Relaxed crystal structures

YW2Si2C (P4/mmm), relaxed in r2SCAN:
{"group": "P4/mmm", "cell": {"a": 4.197, "c": 5.312}, "sites": [["Y", "1a", 0, 0, 0], ["W", "2e", 0, 0.5, 0.5], ["Si", "2h", 0.5, 0.5, 0.2192], ["C", "1b", 0, 0, 0.5]]}

Ta2PbC (P63/mmc), relaxed in r2SCAN:
{"group": "P6_3/mmc", "cell": {"a": 3.345, "c": 13.604}, "sites": [["Ta", "4f", "1/3", "2/3", 0.0769], ["Pb", "2d", "1/3", "2/3", 0.75], ["C", "2a", 0, 0, 0]]}

Nb2PbC (P63/mmc), relaxed in r2SCAN:
{"group": "P6_3/mmc", "cell": {"a": 3.339, "c": 13.805}, "sites": [["Nb", "4f", "1/3", "2/3", 0.0776], ["Pb", "2d", "1/3", "2/3", 0.75], ["C", "2a", 0, 0, 0]]}

Hf2CPo (P63/mmc), relaxed in PBEsol:
{"group": "P6_3/mmc", "cell": {"a": 3.513, "c": 13.426}, "sites": [["Hf", "4f", "1/3", "2/3", 0.0836], ["Po", "2d", "1/3", "2/3", 0.75], ["C", "2a", 0, 0, 0]]}

Hf2CPo (P63/mmc), relaxed in r2SCAN:
{"group": "P6_3/mmc", "cell": {"a": 3.554, "c": 13.468}, "sites": [["Hf", "4f", "1/3", "2/3", 0.0833], ["Po", "2d", "1/3", "2/3", 0.75], ["C", "2a", 0, 0, 0]]}

TaC (R-3m), relaxed in r2SCAN:
{"group": "R-3m", "cell": {"a": 3.124, "c": 24.409}, "sites": [["Ta", "3b", 0, 0, 0.5], ["Ta", "6c", 0, 0, 0.3845], ["C", "3a", 0, 0, 0], ["C", "6c", 0, 0, 0.2233]]}

HfTaCN (P-3m1), relaxed in r2SCAN:
{"group": "P-3m1", "cell": {"a": 3.16, "c": 10.778}, "sites": [["Hf", "2d", "1/3", "2/3", 0.1202], ["Ta", "2d", "1/3", "2/3", 0.3907], ["N", "2d", "1/3", "2/3", 0.7412], ["C", "1a", 0, 0, 0], ["C", "1b", 0, 0, 0.5]]}

TaC (P63/mmc), relaxed in PBEsol:
{"group": "P6_3/mmc", "cell": {"a": 3.116, "c": 10.645}, "sites": [["Ta", "4f", "1/3", "2/3", 0.1156], ["C", "2d", "1/3", "2/3", 0.75], ["C", "2a", 0, 0, 0]]}

TaC (P63/mmc), relaxed in r2SCAN:
{"group": "P6_3/mmc", "cell": {"a": 3.146, "c": 20.982}, "sites": [["Ta", "4e", 0, 0, 0.1821], ["Ta", "4f", "1/3", "2/3", 0.0635], ["C", "2c", "1/3", "2/3", 0.25], ["C", "2a", 0, 0, 0], ["C", "4f", "1/3", "2/3", 0.6231]]}
